Relaxed structures: Fm-3m Au(111) on R-3m MgAl2Se4(0001)

16 cells of Au(111) on 9 of MgAl2Se4(0001), with [01-1] along [1-210]; the film is strained by −0.1% and −0.1% in the plane and +0.1% along its normal. The learned potential PET-MAD placed the film on the substrate, for up to three pairs of terminations. DFT then relaxed up to 6 Å on each side of the interface, with the rest of the substrate held and the rest of the film rigid, and the same atoms of each slab alone.

The interface (Al36Au80Mg18Se72), relaxed in r2SCAN+rVV10:
206
Lattice="11.6225 0 0 -5.8112 10.0654 0 0 0 50.4" pbc="T T F"
Se 1.94 1.104 7.678
Se 5.815 1.104 7.678
Se 9.689 1.104 7.678
Se 0.003 4.459 7.678
Se 3.877 4.459 7.678
Se 7.752 4.459 7.678
Se -1.934 7.814 7.678
Se 1.94 7.814 7.678
Se 5.815 7.814 7.678
Al 0.003 2.222 8.738
Al 3.877 2.222 8.738
Al 7.751 2.222 8.738
Al -1.934 5.577 8.738
Al 1.94 5.577 8.738
Al 5.814 5.577 8.738
Al -3.872 8.932 8.738
Al 0.003 8.932 8.738
Al 3.877 8.932 8.738
Se 0.001 2.236 11.021
Se 3.875 2.236 11.021
Se 7.749 2.236 11.021
Se -1.936 5.591 11.021
Se 1.938 5.591 11.021
Se 5.812 5.591 11.021
Se -3.873 8.946 11.021
Se 0.001 8.946 11.021
Se 3.875 8.946 11.021
Mg 1.937 1.118 12.455
Mg 5.811 1.118 12.455
Mg 9.685 1.118 12.455
Mg 0 4.473 12.455
Mg 3.874 4.473 12.455
Mg 7.748 4.473 12.455
Mg -1.937 7.829 12.455
Mg 1.937 7.829 12.455
Mg 5.811 7.829 12.455
Se 0 0 13.888
Se 3.874 0 13.888
Se 7.748 0 13.888
Se -1.937 3.355 13.888
Se 1.937 3.355 13.888
Se 5.811 3.355 13.888
Se -3.874 6.71 13.888
Se 0 6.71 13.888
Se 3.874 6.71 13.888
Al 0 0 16.173
Al 3.874 0 16.173
Al 7.748 0 16.173
Al -1.937 3.355 16.173
Al 1.937 3.355 16.173
Al 5.811 3.355 16.173
Al -3.874 6.71 16.173
Al 0 6.71 16.173
Al 3.874 6.71 16.173
Se 1.937 1.118 17.225
Se 5.811 1.118 17.225
Se 9.685 1.118 17.225
Se 0 4.473 17.225
Se 3.874 4.473 17.225
Se 7.748 4.473 17.225
Se -1.937 7.829 17.225
Se 1.937 7.829 17.225
Se 5.811 7.829 17.225
Se 0 0 20.543
Se 3.874 0 20.543
Se 7.748 0 20.543
Se -1.937 3.355 20.543
Se 1.937 3.355 20.543
Se 5.811 3.355 20.543
Se -3.874 6.71 20.543
Se 0 6.71 20.543
Se 3.874 6.71 20.543
Al 1.937 1.118 21.595
Al 5.811 1.118 21.595
Al 9.685 1.118 21.595
Al 0 4.473 21.595
Al 3.874 4.473 21.595
Al 7.748 4.473 21.595
Al -1.937 7.829 21.595
Al 1.937 7.829 21.595
Al 5.811 7.829 21.595
Se 1.937 1.118 23.88
Se 5.811 1.118 23.88
Se 9.685 1.118 23.88
Se 0 4.473 23.88
Se 3.874 4.473 23.88
Se 7.748 4.473 23.88
Se -1.937 7.829 23.88
Se 1.937 7.829 23.88
Se 5.811 7.829 23.88
Mg 0 0 25.312
Mg 3.874 0 25.312
Mg 7.748 0 25.312
Mg -1.937 3.355 25.312
Mg 1.937 3.355 25.312
Mg 5.811 3.355 25.312
Mg -3.874 6.71 25.312
Mg 0 6.71 25.312
Mg 3.874 6.71 25.312
Se 0 2.235 26.741
Se 3.875 2.234 26.742
Se 7.749 2.237 26.744
Se -1.938 5.592 26.745
Se 5.814 5.591 26.744
Se -3.873 8.948 26.741
Se -0.001 8.948 26.748
Se 3.876 8.949 26.746
Se 1.937 5.59 26.753
Al -0.002 2.235 29.027
Al 3.876 2.238 29.028
Al 7.748 2.234 29.031
Al -1.937 5.596 29.032
Al 1.938 5.59 29.045
Al 5.807 5.591 29.031
Al -3.87 8.949 29.028
Al 0.003 8.948 29.034
Al 3.87 8.949 29.033
Se 0.006 0.001 30.085
Se 3.871 0.006 30.086
Se 7.75 0.002 30.091
Se 1.934 3.342 30.087
Se -1.933 3.353 30.083
Se 5.81 3.352 30.087
Se -3.878 6.716 30.082
Se 0.001 6.71 30.088
Se 3.877 6.715 30.091
Au 0.322 0.256 33.136
Au 3.222 0.261 33.142
Au 1.775 2.775 33.141
Au 6.126 0.261 33.184
Au 9.04 0.255 33.175
Au -1.125 2.771 33.161
Au 4.674 2.777 33.172
Au 7.586 2.772 33.192
Au -2.585 5.291 33.191
Au 0.321 5.29 33.181
Au 3.222 5.292 33.187
Au 6.127 5.293 33.196
Au -4.043 7.81 33.164
Au -1.139 7.811 33.182
Au 1.77 7.808 33.198
Au 4.676 7.808 33.178
Au 1.736 1.117 35.534
Au 10.457 1.119 35.548
Au 4.635 1.118 35.556
Au 7.546 1.119 35.566
Au 0.284 3.63 35.551
Au 3.188 3.628 35.558
Au 6.094 3.632 35.571
Au 9.001 3.634 35.566
Au 1.735 6.147 35.569
Au -1.173 6.153 35.566
Au 4.645 6.15 35.571
Au 7.549 6.154 35.569
Au -2.627 8.673 35.553
Au 0.277 8.671 35.566
Au 3.192 8.671 35.566
Au 6.099 8.672 35.552
Au 0.26 1.971 37.907
Au 3.165 1.971 37.907
Au 6.071 1.971 37.907
Au 8.976 1.971 37.907
Au -1.193 4.487 37.907
Au 1.712 4.487 37.907
Au 4.618 4.487 37.907
Au 7.524 4.487 37.907
Au -2.646 7.004 37.907
Au 0.26 7.004 37.907
Au 3.165 7.004 37.907
Au 6.071 7.004 37.907
Au -4.099 9.52 37.907
Au -1.193 9.52 37.907
Au 1.712 9.52 37.907
Au 4.618 9.52 37.907
Au 0.263 0.291 40.28
Au 3.169 0.291 40.28
Au 6.074 0.291 40.28
Au 8.98 0.291 40.28
Au -1.19 2.808 40.28
Au 1.716 2.808 40.28
Au 4.622 2.808 40.28
Au 7.527 2.808 40.28
Au -2.642 5.324 40.28
Au 0.263 5.324 40.28
Au 3.169 5.324 40.28
Au 6.074 5.324 40.28
Au -4.095 7.841 40.28
Au -1.19 7.841 40.28
Au 1.716 7.841 40.28
Au 4.622 7.841 40.28
Au 1.715 1.132 42.71
Au 4.621 1.132 42.71
Au 7.527 1.132 42.71
Au 10.432 1.132 42.71
Au 0.263 3.648 42.71
Au 3.168 3.648 42.71
Au 6.074 3.648 42.71
Au 8.979 3.648 42.71
Au -1.19 6.165 42.71
Au 1.715 6.165 42.71
Au 4.621 6.165 42.71
Au 7.527 6.165 42.71
Au -2.643 8.681 42.71
Au 0.263 8.681 42.71
Au 3.168 8.681 42.71
Au 6.074 8.681 42.71

The strained slab of Fm-3m Au(111) alone (Au80), relaxed in r2SCAN+rVV10:
80
Lattice="11.6225 0 0 -5.8112 10.0654 0 0 0 23.04" pbc="T T F"
Au 0.34 0.253 6.789
Au 3.246 0.253 6.79
Au 6.152 0.253 6.79
Au 9.057 0.254 6.79
Au -1.112 2.77 6.789
Au 1.793 2.769 6.789
Au 4.699 2.769 6.79
Au 7.604 2.77 6.79
Au -2.565 5.286 6.789
Au 0.341 5.286 6.789
Au 3.246 5.286 6.789
Au 6.152 5.287 6.79
Au -4.018 7.803 6.789
Au -1.112 7.802 6.789
Au 1.794 7.802 6.789
Au 4.699 7.802 6.789
Au 1.769 1.106 9.177
Au 4.674 1.106 9.177
Au 7.58 1.106 9.177
Au 10.486 1.106 9.177
Au 0.316 3.622 9.177
Au 3.221 3.623 9.177
Au 6.127 3.623 9.177
Au 9.033 3.622 9.177
Au -1.137 6.138 9.177
Au 1.769 6.139 9.177
Au 4.675 6.139 9.177
Au 7.58 6.139 9.177
Au -2.589 8.655 9.177
Au 0.316 8.655 9.177
Au 3.222 8.655 9.177
Au 6.128 8.655 9.177
Au 0.301 1.954 11.527
Au 3.207 1.954 11.527
Au 6.112 1.954 11.527
Au 9.018 1.954 11.527
Au -1.152 4.471 11.527
Au 1.754 4.471 11.527
Au 4.66 4.471 11.527
Au 7.565 4.471 11.527
Au -2.604 6.987 11.527
Au 0.301 6.987 11.527
Au 3.207 6.987 11.527
Au 6.112 6.987 11.527
Au -4.057 9.503 11.527
Au -1.152 9.503 11.527
Au 1.754 9.503 11.527
Au 4.66 9.503 11.527
Au 0.305 0.275 13.9
Au 3.21 0.275 13.9
Au 6.116 0.275 13.9
Au 9.022 0.275 13.9
Au -1.148 2.791 13.9
Au 1.758 2.791 13.9
Au 4.663 2.791 13.9
Au 7.569 2.791 13.9
Au -2.601 5.307 13.9
Au 0.305 5.307 13.9
Au 3.21 5.307 13.9
Au 6.116 5.307 13.9
Au -4.054 7.824 13.9
Au -1.148 7.824 13.9
Au 1.758 7.824 13.9
Au 4.663 7.824 13.9
Au 1.757 1.115 16.331
Au 4.663 1.115 16.331
Au 7.568 1.115 16.331
Au 10.474 1.115 16.331
Au 0.304 3.632 16.331
Au 3.21 3.632 16.331
Au 6.115 3.632 16.331
Au 9.021 3.632 16.331
Au -1.149 6.148 16.331
Au 1.757 6.148 16.331
Au 4.663 6.148 16.331
Au 7.568 6.148 16.331
Au -2.601 8.664 16.331
Au 0.304 8.664 16.331
Au 3.21 8.664 16.331
Au 6.115 8.664 16.331
